Relaxed structures: I4/mcm Mo5Si3(110) on F-43m BeTe(110)

4 cells of Mo5Si3(110) on 6 of BeTe(110), with [001] along [1-1-1]; the film is strained by +1.5% and −0.1% in the plane and −0.4% along its normal. The learned potential PET-MAD placed the film on the substrate, for up to three pairs of terminations. DFT then relaxed up to 6 Å on each side of the interface, with the rest of the substrate held and the rest of the film rigid, and the same atoms of each slab alone.

The interface (60 Be, 80 Mo, 48 Si and 60 Te atoms), relaxed in r2SCAN+rVV10:
248
Lattice="7.983 5.6448 0 -7.983 11.2897 0 0 0 46.08" pbc="T T F"
Te 0.005 1.301 6.808
Te -3.986 6.946 6.808
Te 0.005 6.946 6.808
Te 3.997 6.946 6.808
Te -3.986 12.591 6.808
Te 0.005 12.591 6.808
Be 2.001 2.413 7.449
Be -1.991 8.058 7.449
Be 2.001 8.058 7.449
Be 5.992 8.058 7.449
Be -1.991 13.702 7.449
Be 2.001 13.702 7.449
Be 0.002 0.013 8.889
Be -3.989 5.658 8.889
Be 0.002 5.658 8.889
Be 3.994 5.658 8.889
Be -3.989 11.303 8.889
Be 0.002 11.303 8.889
Te -1.993 4.237 8.972
Te 1.998 4.237 8.972
Te 5.99 4.237 8.972
Te -5.985 9.882 8.972
Te -1.993 9.882 8.972
Te 1.998 9.882 8.972
Te 0.002 1.399 10.936
Te -3.99 7.044 10.936
Te 0.002 7.044 10.936
Te 3.993 7.044 10.936
Te -3.99 12.689 10.936
Te 0.002 12.689 10.936
Be 1.998 2.812 10.963
Be -1.994 8.457 10.963
Be 1.998 8.457 10.963
Be 5.989 8.457 10.963
Be -1.994 14.102 10.963
Be 1.998 14.102 10.963
Be 0 0 12.933
Te -1.996 4.234 12.933
Te 1.996 4.234 12.933
Te 5.987 4.234 12.933
Be -3.992 5.645 12.933
Be 0 5.645 12.933
Be 3.991 5.645 12.933
Te -5.987 9.879 12.933
Te -1.996 9.879 12.933
Te 1.996 9.879 12.933
Be -3.992 11.29 12.933
Be 0 11.29 12.933
Te 0 1.411 14.928
Be -1.996 2.822 14.928
Be 1.996 2.822 14.928
Te -3.991 7.056 14.928
Te 0 7.056 14.928
Te 3.991 7.056 14.928
Be -5.987 8.467 14.928
Be -1.996 8.467 14.928
Be 1.996 8.467 14.928
Te -3.992 12.701 14.928
Te 0 12.701 14.928
Be -1.996 14.112 14.928
Be 0 0 16.924
Te -1.996 4.234 16.924
Te 1.996 4.234 16.924
Te 5.987 4.234 16.924
Be -3.992 5.645 16.924
Be 0 5.645 16.924
Be 3.991 5.645 16.924
Te -5.987 9.879 16.924
Te -1.996 9.879 16.924
Te 1.996 9.879 16.924
Be -3.992 11.29 16.924
Be 0 11.29 16.924
Te 0 1.411 18.92
Be -1.996 2.822 18.92
Be 1.996 2.822 18.92
Te -3.991 7.056 18.92
Te 0 7.056 18.92
Te 3.991 7.056 18.92
Be -5.987 8.467 18.92
Be -1.996 8.467 18.92
Be 1.996 8.467 18.92
Te -3.992 12.701 18.92
Te 0 12.701 18.92
Be -1.996 14.112 18.92
Te -1.993 9.906 20.844
Te 1.979 4.223 20.862
Te -2.009 4.299 20.89
Be 4.003 5.569 20.854
Be 7.933 5.645 20.941
Be 0.02 5.661 20.925
Te -5.997 9.948 20.887
Te 2.028 9.867 20.949
Be 0.028 11.248 20.883
Be -3.969 11.312 20.911
Be -4.02 5.71 20.951
Te -1.982 15.475 20.974
Be 5.97 8.236 22.491
Be 2.068 13.881 22.489
Be 1.997 2.702 22.736
Be -2.005 8.372 22.675
Be 2 8.309 22.816
Te -0.014 7.042 22.914
Te 4.026 6.955 22.851
Te -3.999 12.64 22.914
Te 0.09 12.648 22.889
Be -1.992 13.94 22.903
Te -0.069 1.395 22.998
Te -3.998 7.045 22.979
Te 1.914 4.188 24.641
Te -1.845 9.95 24.637
Be 4.105 5.704 24.964
Be -0.071 11.439 24.976
Be -0.291 0.617 25.41
Te 2.103 8.633 25.386
Te -1.983 5.466 25.471
Te -5.992 11.011 25.51
Te -1.9 14.322 25.452
Be 0.027 7.049 25.935
Be -3.979 12.667 25.928
Be 4.042 9.868 26.147
Si -1.029 2.142 26.844
Mo -0.15 9.471 26.827
Mo -1.749 11.762 26.85
Si 1.112 12.024 26.785
Mo 1.795 2.413 26.855
Mo 0.283 4.623 26.898
Mo 5.733 5.33 26.894
Mo 4.191 7.428 26.923
Si -3.013 9.104 26.893
Si 3.076 4.965 26.991
Mo -4.164 6.661 26.969
Mo -5.634 8.73 27.03
Mo 1.63 6.928 27.838
Mo -1.58 7.176 27.82
Mo -3.577 14.239 27.827
Mo -2.312 4.058 27.894
Mo 2.386 10.033 27.889
Mo -4.359 11.101 27.864
Mo -7.561 11.463 27.887
Mo -0.343 13.922 27.858
Mo 0.021 11.271 29.134
Mo 0.049 2.815 29.171
Mo 2.049 4.239 29.23
Si -0.291 5.419 29.21
Si -3.615 5.854 29.229
Mo 6.068 7.06 29.215
Si 3.711 8.23 29.22
Si 0.338 8.672 29.177
Si -6.326 9.635 29.208
Mo -1.99 9.846 29.181
Si -2.311 12.448 29.177
Mo 2.001 12.662 29.225
Si -5.607 12.933 29.186
Si -1.606 15.746 29.17
Mo 4.052 5.648 29.259
Mo -3.972 8.444 29.263
Mo -2.373 4.103 30.549
Mo 1.624 6.912 30.5
Mo -1.547 7.176 30.513
Mo 2.443 9.973 30.529
Mo -4.372 11.163 30.508
Mo -7.531 11.401 30.528
Mo -0.387 13.975 30.509
Mo -3.537 14.216 30.498
Si -0.947 2.115 31.463
Si 3.03 4.915 31.491
Si -2.938 9.177 31.48
Si 1.006 11.959 31.458
Mo 1.833 2.378 31.575
Mo 0.238 4.64 31.576
Mo 5.83 5.196 31.572
Mo -4.151 6.605 31.596
Mo 4.225 7.459 31.595
Mo -5.756 8.88 31.573
Mo -0.158 9.44 31.551
Mo -1.759 11.7 31.557
Si -1.959 5.628 32.573
Si 0.037 7.039 32.577
Si 2.032 8.45 32.573
Si 4.028 9.862 32.577
Si -5.951 11.273 32.577
Si -3.955 12.684 32.573
Si -1.959 14.095 32.577
Si 0.036 15.506 32.573
Mo -0.165 0.971 33.572
Mo -1.76 3.227 33.571
Mo 3.827 3.793 33.572
Mo 2.231 6.05 33.571
Mo -2.161 8.027 33.572
Mo -3.756 10.283 33.571
Mo 1.831 10.85 33.572
Mo 0.236 13.106 33.571
Si 1.034 3.508 33.692
Si 5.025 6.33 33.692
Si -4.953 7.742 33.692
Si -0.962 10.564 33.692
Mo -0.372 5.498 34.607
Mo -3.547 5.753 34.604
Mo 3.619 8.32 34.607
Mo 0.444 8.576 34.604
Mo -6.36 9.731 34.607
Mo -2.368 12.554 34.607
Mo -5.543 12.81 34.604
Mo -1.551 15.632 34.604
Mo 0.034 2.804 35.947
Mo 2.029 4.211 35.946
Mo 4.026 5.626 35.947
Mo 6.021 7.033 35.946
Mo -3.958 8.444 35.946
Mo -1.961 9.86 35.947
Mo 0.034 11.267 35.946
Mo 2.03 12.682 35.947
Si -2.311 3.997 35.957
Si 1.681 6.819 35.957
Si -1.613 7.252 35.959
Si 2.379 10.074 35.959
Si -4.306 11.053 35.957
Si -7.6 11.485 35.959
Si -0.315 13.876 35.957
Si -3.608 14.308 35.959
Mo -0.353 5.464 37.325
Mo -3.568 5.785 37.331
Mo 3.639 8.287 37.325
Mo 0.424 8.608 37.331
Mo -6.34 9.698 37.325
Mo -2.348 12.52 37.325
Mo -5.563 12.841 37.331
Mo -1.572 15.664 37.331
Mo -0.176 0.989 38.307
Mo -1.748 3.209 38.306
Si 1.035 3.509 38.314
Mo 3.816 3.811 38.307
Mo 2.244 6.032 38.306
Si 5.026 6.332 38.314
Si -4.952 7.743 38.314
Mo -2.172 8.045 38.307
Mo -3.744 10.265 38.306
Si -0.961 10.566 38.314
Mo 1.82 10.867 38.307
Mo 0.248 13.088 38.306
Si -1.961 5.623 39.321
Si 0.035 7.035 39.319
Si 2.03 8.446 39.321
Si 4.026 9.857 39.319
Si -5.952 11.268 39.319
Si -3.957 12.679 39.321
Si -1.961 14.091 39.319
Si 0.034 15.502 39.321

The strained slab of I4/mcm Mo5Si3(110) alone (80 Mo and 48 Si atoms), relaxed in r2SCAN+rVV10:
128
Lattice="7.983 5.6448 0 -7.983 11.2897 0 0 0 25.6" pbc="T T F"
Si -0.96 2.1 6.49
Si 3.032 4.922 6.49
Si -2.951 9.15 6.49
Si 1.04 11.972 6.49
Mo 1.737 2.519 6.718
Mo 0.332 4.506 6.717
Mo 5.728 5.343 6.718
Mo -4.244 6.744 6.717
Mo 4.323 7.329 6.717
Mo -5.648 8.73 6.718
Mo -0.253 9.568 6.717
Mo -1.658 11.555 6.717
Mo -2.344 4.057 7.651
Mo 1.648 6.879 7.652
Mo -1.567 7.193 7.652
Mo 2.424 10.015 7.652
Mo -4.336 11.108 7.652
Mo -7.558 11.431 7.652
Mo -0.344 13.93 7.652
Mo -3.566 14.253 7.652
Mo 0.03 2.796 8.948
Mo 2.045 4.221 8.948
Si -0.302 5.403 8.92
Mo 4.022 5.618 8.948
Si -3.609 5.847 8.919
Mo 6.037 7.043 8.948
Si 3.689 8.226 8.92
Mo -3.941 8.454 8.948
Si 0.383 8.669 8.918
Si -6.29 9.638 8.915
Mo -1.965 9.851 8.948
Mo 0.05 11.276 8.948
Si -2.298 12.46 8.915
Mo 2.026 12.674 8.948
Si -5.604 12.902 8.914
Si -1.612 15.724 8.914
Mo -2.369 4.092 10.243
Mo 1.622 6.915 10.243
Mo -1.542 7.158 10.243
Mo 2.449 9.98 10.243
Mo -4.365 11.149 10.242
Mo -7.529 11.391 10.241
Mo -0.374 13.971 10.242
Mo -3.538 14.214 10.241
Si -0.958 2.097 11.219
Si 3.034 4.92 11.219
Si -2.954 9.153 11.219
Si 1.038 11.976 11.219
Mo 1.848 2.363 11.291
Mo 0.228 4.654 11.295
Mo 5.84 5.185 11.291
Mo -4.139 6.597 11.294
Mo 4.219 7.477 11.296
Mo -5.76 8.888 11.292
Mo -0.148 9.419 11.294
Mo -1.768 11.71 11.293
Si -1.956 5.626 12.311
Si 0.04 7.037 12.315
Si 2.036 8.448 12.311
Si 4.032 9.86 12.315
Si -5.947 11.271 12.315
Si -3.952 12.682 12.311
Si -1.956 14.093 12.315
Si 0.04 15.505 12.311
Mo -0.161 0.969 13.31
Mo -1.757 3.225 13.309
Mo 3.83 3.792 13.31
Mo 2.235 6.048 13.309
Mo -2.157 8.025 13.31
Mo -3.752 10.281 13.309
Mo 1.834 10.848 13.31
Mo 0.239 13.104 13.309
Si 1.037 3.506 13.43
Si 5.029 6.329 13.43
Si -4.95 7.74 13.43
Si -0.958 10.562 13.43
Mo -0.369 5.496 14.345
Mo -3.543 5.752 14.342
Mo 3.623 8.318 14.345
Mo 0.448 8.574 14.342
Mo -6.356 9.729 14.345
Mo -2.365 12.552 14.345
Mo -5.539 12.808 14.342
Mo -1.548 15.63 14.342
Mo 0.038 2.802 15.685
Si -2.307 3.995 15.695
Mo 2.033 4.209 15.684
Mo 4.029 5.624 15.685
Si 1.684 6.818 15.695
Mo 6.024 7.031 15.684
Si -1.609 7.25 15.697
Mo -3.954 8.443 15.684
Mo -1.958 9.858 15.685
Si 2.382 10.072 15.697
Si -4.303 11.051 15.695
Mo 0.037 11.265 15.684
Si -7.596 11.483 15.697
Mo 2.034 12.68 15.685
Si -0.311 13.874 15.695
Si -3.605 14.306 15.697
Mo -0.349 5.463 17.063
Mo -3.564 5.783 17.069
Mo 3.642 8.285 17.063
Mo 0.427 8.606 17.069
Mo -6.336 9.696 17.063
Mo -2.345 12.519 17.063
Mo -5.56 12.839 17.069
Mo -1.568 15.662 17.069
Mo -0.172 0.987 18.046
Mo -1.744 3.208 18.044
Mo 3.819 3.809 18.046
Mo 2.247 6.03 18.044
Mo -2.168 8.043 18.046
Mo -3.74 10.264 18.044
Mo 1.823 10.866 18.046
Mo 0.251 13.086 18.044
Si 1.038 3.508 18.052
Si 5.03 6.33 18.052
Si -4.949 7.741 18.052
Si -0.957 10.564 18.052
Si -1.958 5.622 19.059
Si 0.038 7.033 19.057
Si 2.034 8.444 19.059
Si 4.03 9.855 19.057
Si -5.949 11.266 19.057
Si -3.954 12.678 19.059
Si -1.958 14.089 19.057
Si 0.038 15.5 19.059

The interface (60 Be, 80 Mo, 48 Si and 60 Te atoms), relaxed in r2SCAN+rVV10:
248
Lattice="7.983 5.6448 0 -7.983 11.2897 0 0 0 46.08" pbc="T T F"
Te 0.005 1.301 6.631
Te -3.986 6.946 6.631
Te 0.005 6.946 6.631
Te 3.997 6.946 6.631
Te -3.986 12.591 6.631
Te 0.005 12.591 6.631
Be 2.001 2.413 7.272
Be -1.991 8.058 7.272
Be 2.001 8.058 7.272
Be 5.992 8.058 7.272
Be -1.991 13.702 7.272
Be 2.001 13.702 7.272
Be 0.002 0.013 8.713
Be -3.989 5.658 8.713
Be 0.002 5.658 8.713
Be 3.994 5.658 8.713
Be -3.989 11.303 8.713
Be 0.002 11.303 8.713
Te -1.993 4.237 8.795
Te 1.998 4.237 8.795
Te 5.99 4.237 8.795
Te -5.985 9.882 8.795
Te -1.993 9.882 8.795
Te 1.998 9.882 8.795
Te 0.002 1.399 10.76
Be 1.998 2.812 10.786
Te -3.99 7.044 10.76
Te 0.002 7.044 10.76
Te 3.993 7.044 10.76
Be -1.994 8.457 10.786
Be 1.998 8.457 10.786
Be 5.989 8.457 10.786
Te -3.99 12.689 10.76
Te 0.002 12.689 10.76
Be -1.994 14.102 10.786
Be 1.998 14.102 10.786
Be 0 0 12.756
Te -1.996 4.234 12.756
Te 1.996 4.234 12.756
Te 5.987 4.234 12.756
Be -3.992 5.645 12.756
Be 0 5.645 12.756
Be 3.991 5.645 12.756
Te -5.987 9.879 12.756
Te -1.996 9.879 12.756
Te 1.996 9.879 12.756
Be -3.992 11.29 12.756
Be 0 11.29 12.756
Te 0 1.411 14.752
Be -1.996 2.822 14.752
Be 1.996 2.822 14.752
Te -3.991 7.056 14.752
Te 0 7.056 14.752
Te 3.991 7.056 14.752
Be -5.987 8.467 14.752
Be -1.996 8.467 14.752
Be 1.996 8.467 14.752
Te -3.992 12.701 14.752
Te 0 12.701 14.752
Be -1.996 14.112 14.752
Be 0 0 16.748
Te -1.996 4.234 16.748
Te 1.996 4.234 16.748
Te 5.987 4.234 16.748
Be -3.992 5.645 16.748
Be 0 5.645 16.748
Be 3.991 5.645 16.748
Te -5.987 9.879 16.748
Te -1.996 9.879 16.748
Te 1.996 9.879 16.748
Be -3.992 11.29 16.748
Be 0 11.29 16.748
Te 0 1.411 18.744
Be -1.996 2.822 18.744
Be 1.996 2.822 18.744
Te -3.991 7.056 18.744
Te 0 7.056 18.744
Te 3.991 7.056 18.744
Be -5.987 8.467 18.744
Be -1.996 8.467 18.744
Be 1.996 8.467 18.744
Te -3.992 12.701 18.744
Te 0 12.701 18.744
Be -1.996 14.112 18.744
Te -1.988 4.258 20.695
Te 2.01 4.255 20.745
Te 5.983 4.258 20.651
Be 0.007 5.651 20.716
Te 2.018 9.898 20.707
Be -7.964 11.263 20.717
Be -0.008 11.252 20.733
Be -3.98 5.696 20.768
Be 3.997 5.682 20.77
Te -5.989 9.846 20.799
Te -2.009 9.875 20.753
Be -4 11.307 20.795
Be -2.05 14.026 22.507
Be 2.079 2.717 22.612
Be -1.964 2.818 22.621
Be 2.01 13.857 22.614
Te 0.041 1.395 22.705
Te 0.028 7.096 22.682
Be -2.07 8.404 22.689
Be 1.993 8.463 22.664
Te -3.958 6.974 22.821
Te 4.016 7.136 22.797
Te -0.082 12.601 22.784
Te -3.983 12.625 22.854
Te 6.021 4.322 24.311
Te 2.012 10.116 24.484
Te -1.552 4.177 24.565
Be 0.346 5.686 24.622
Te 2.296 4.224 24.684
Be 4.111 5.749 24.84
Be 7.921 5.72 24.751
Te -2.356 9.721 24.904
Be -0.082 11.469 25.11
Te 1.541 14.687 25.239
Be -2.318 5.701 26.236
Si -6.346 11.517 26.172
Si -0.291 6.994 26.295
Si 3.701 9.742 26.344
Be -4.261 12.617 26.269
Si -2.254 14.043 26.293
Mo -2.03 3.193 27.14
Mo 1.873 5.878 27.129
Si 4.736 6.323 27.066
Mo -4.173 10.143 27.072
Mo 3.464 3.696 27.234
Si -5.209 7.579 27.234
Mo -2.412 8.019 27.183
Si -1.111 10.576 27.174
Mo 1.503 10.758 27.231
Mo -0.036 13.077 27.163
Mo -0.501 1.001 27.321
Si 0.668 3.407 27.295
Mo -2.654 12.335 28.14
Mo 6.124 4.335 28.197
Mo -0.703 5.386 28.212
Mo -3.823 5.733 28.15
Mo 3.272 8.165 28.231
Mo 0.198 8.554 28.185
Mo -6.661 9.72 28.181
Mo -5.827 12.803 28.229
Si 4.117 2.963 29.533
Si -2.621 3.909 29.514
Mo 1.735 4.145 29.546
Mo 3.738 5.556 29.463
Si 1.384 6.715 29.515
Mo 5.695 6.962 29.53
Si -1.932 7.175 29.532
Mo -4.247 8.382 29.517
Mo -2.234 9.783 29.458
Si 2.097 10.048 29.544
Si -4.586 10.955 29.484
Mo -0.248 11.209 29.547
Mo 1.745 12.638 29.547
Si -0.585 13.809 29.496
Si 0.063 0.143 29.56
Mo -0.274 2.731 29.588
Mo 0.151 8.522 30.845
Mo -6.661 9.678 30.839
Mo -2.67 12.5 30.848
Mo -0.675 5.434 30.876
Mo -3.843 5.673 30.877
Mo 3.303 8.255 30.859
Mo -5.835 12.741 30.869
Mo -1.843 15.564 30.86
Si 0.744 3.455 31.816
Si 4.702 6.256 31.781
Si -5.241 7.687 31.793
Si -1.294 10.495 31.786
Mo -0.47 0.916 31.915
Mo -2.066 3.169 31.912
Mo 3.522 3.739 31.915
Mo 1.925 5.991 31.912
Mo -2.466 7.973 31.915
Mo -4.062 10.225 31.912
Mo 1.526 10.795 31.915
Mo -0.07 13.047 31.912
Si -2.265 5.57 32.907
Si -0.269 6.981 32.911
Si 1.726 8.392 32.907
Si 3.722 9.803 32.911
Si -6.256 11.215 32.911
Si -4.261 12.626 32.907
Si -2.265 14.037 32.911
Si -0.269 15.448 32.907
Mo 1.525 2.324 33.905
Mo -0.07 4.58 33.907
Mo 5.516 5.146 33.905
Mo -4.462 6.558 33.905
Mo 3.921 7.403 33.907
Mo -6.058 8.814 33.907
Mo -0.471 9.38 33.905
Mo -2.066 11.636 33.907
Si -1.27 2.042 34.026
Si 2.721 4.865 34.026
Si -3.266 9.098 34.026
Si 0.725 11.921 34.026
Mo -2.677 4.032 34.948
Mo 1.315 6.854 34.948
Mo -4.672 11.088 34.948
Mo -0.681 13.91 34.948
Mo -1.859 7.107 34.95
Mo 2.132 9.93 34.95
Mo -7.846 11.341 34.95
Mo -3.855 14.163 34.95
Si 2.094 1.568 36.277
Mo -0.284 2.749 36.282
Mo 1.734 4.157 36.283
Si 6.085 4.391 36.277
Si -0.645 5.336 36.279
Mo 3.707 5.572 36.282
Si -3.893 5.802 36.277
Mo 5.725 6.98 36.283
Si 3.346 8.159 36.279
Mo -4.254 8.391 36.283
Si 0.098 8.624 36.277
Si -6.632 9.57 36.279
Mo -2.28 9.805 36.282
Mo -0.262 11.213 36.283
Si -2.641 12.393 36.279
Mo 1.712 12.628 36.282
Mo -2.745 3.954 37.663
Mo 1.246 6.777 37.663
Mo -1.791 7.187 37.658
Mo 2.201 10.009 37.658
Mo -4.741 11.01 37.663
Mo -7.778 11.42 37.658
Mo -0.749 13.833 37.663
Mo -3.787 14.243 37.658
Si -1.268 2.046 38.633
Mo 1.552 2.353 38.575
Mo -0.083 4.554 38.574
Si 2.724 4.868 38.633
Mo 5.544 5.175 38.575
Mo -4.435 6.587 38.575
Mo 3.908 7.377 38.574
Mo -6.071 8.788 38.574
Si -3.263 9.102 38.633
Mo -0.444 9.409 38.575
Mo -2.079 11.61 38.574
Si 0.728 11.924 38.633
Si -2.263 5.566 39.508
Si 1.729 8.388 39.508
Si -4.258 12.622 39.508
Si -0.267 15.444 39.508

The strained slab of I4/mcm Mo5Si3(110) alone (80 Mo and 48 Si atoms), relaxed in r2SCAN+rVV10:
128
Lattice="7.983 5.6448 0 -7.983 11.2897 0 0 0 26.88" pbc="T T F"
Si -0.245 6.964 6.841
Si 3.746 9.787 6.841
Si -6.232 11.198 6.841
Si -2.241 14.021 6.841
Si 0.753 3.436 7.658
Si 4.744 6.259 7.658
Si -5.234 7.67 7.658
Si -1.243 10.492 7.658
Mo -0.408 0.909 7.811
Mo -2.078 3.141 7.811
Mo 3.584 3.731 7.811
Mo 1.914 5.963 7.811
Mo -2.404 7.965 7.811
Mo -4.074 10.197 7.811
Mo 1.588 10.788 7.811
Mo -0.082 13.02 7.811
Mo -0.749 5.359 8.702
Mo -3.732 5.748 8.702
Mo 3.243 8.181 8.702
Mo 0.259 8.57 8.702
Mo -6.736 9.592 8.702
Mo -2.745 12.415 8.702
Mo -5.728 12.804 8.702
Mo -1.737 15.626 8.702
Si 0.111 0.151 10.083
Mo -0.221 2.726 10.052
Si 4.102 2.974 10.083
Si -2.597 3.899 10.082
Mo 1.727 4.147 10.052
Mo 3.77 5.548 10.052
Si 1.394 6.722 10.082
Mo 5.719 6.97 10.052
Si -1.885 7.207 10.083
Mo -4.26 8.381 10.052
Mo -2.217 9.782 10.052
Si 2.106 10.03 10.083
Si -4.593 10.955 10.082
Mo -0.268 11.203 10.052
Mo 1.774 12.604 10.052
Si -0.601 13.778 10.082
Mo -0.659 5.414 11.374
Mo -3.823 5.692 11.375
Mo 3.333 8.237 11.374
Mo 0.169 8.514 11.374
Mo -6.646 9.648 11.374
Mo -2.655 12.47 11.374
Mo -5.818 12.748 11.375
Mo -1.827 15.57 11.375
Si 0.753 3.436 12.331
Si 4.745 6.259 12.331
Si -5.234 7.67 12.331
Si -1.243 10.492 12.331
Mo -0.445 0.899 12.442
Mo -2.041 3.152 12.439
Mo 3.547 3.722 12.442
Mo 1.95 5.974 12.439
Mo -2.441 7.956 12.442
Mo -4.037 10.208 12.439
Mo 1.551 10.778 12.442
Mo -0.045 13.03 12.439
Si -2.24 5.553 13.434
Si -0.244 6.964 13.438
Si 1.751 8.375 13.434
Si 3.747 9.787 13.438
Si -6.232 11.198 13.438
Si -4.236 12.609 13.434
Si -2.24 14.02 13.438
Si -0.244 15.431 13.434
Mo 1.55 2.307 14.432
Mo -0.045 4.563 14.434
Mo 5.541 5.13 14.432
Mo -4.437 6.541 14.432
Mo 3.946 7.386 14.434
Mo -6.032 8.797 14.434
Mo -0.446 9.363 14.432
Mo -2.041 11.619 14.434
Si -1.245 2.025 14.554
Si 2.746 4.848 14.554
Si -3.241 9.081 14.554
Si 0.75 11.904 14.554
Mo -2.652 4.015 15.475
Mo 1.34 6.837 15.475
Mo -1.834 7.09 15.477
Mo 2.157 9.913 15.477
Mo -4.647 11.071 15.475
Mo -7.821 11.324 15.477
Mo -0.656 13.893 15.475
Mo -3.83 14.146 15.477
Si 2.119 1.551 16.804
Mo -0.259 2.732 16.809
Mo 1.759 4.14 16.81
Si 6.11 4.374 16.804
Si -0.62 5.319 16.806
Mo 3.732 5.555 16.809
Si -3.868 5.785 16.804
Mo 5.75 6.963 16.81
Si 3.371 8.142 16.806
Mo -4.229 8.374 16.81
Si 0.123 8.607 16.804
Si -6.607 9.553 16.806
Mo -2.255 9.788 16.809
Mo -0.237 11.196 16.81
Si -2.616 12.376 16.806
Mo 1.737 12.611 16.809
Mo -2.72 3.937 18.19
Mo 1.271 6.76 18.19
Mo -1.766 7.17 18.185
Mo 2.226 9.992 18.185
Mo -4.716 10.993 18.19
Mo -7.753 11.403 18.185
Mo -0.724 13.816 18.19
Mo -3.762 14.226 18.185
Mo 1.577 2.336 19.102
Mo -0.058 4.537 19.101
Mo 5.569 5.158 19.102
Mo -4.41 6.57 19.102
Mo 3.933 7.36 19.101
Mo -6.045 8.771 19.101
Mo -0.419 9.392 19.102
Mo -2.054 11.593 19.101
Si -1.243 2.029 19.16
Si 2.749 4.851 19.16
Si -3.238 9.085 19.16
Si 0.753 11.907 19.16
Si -2.238 5.549 20.035
Si 1.754 8.371 20.035
Si -4.234 12.605 20.035
Si -0.242 15.427 20.035
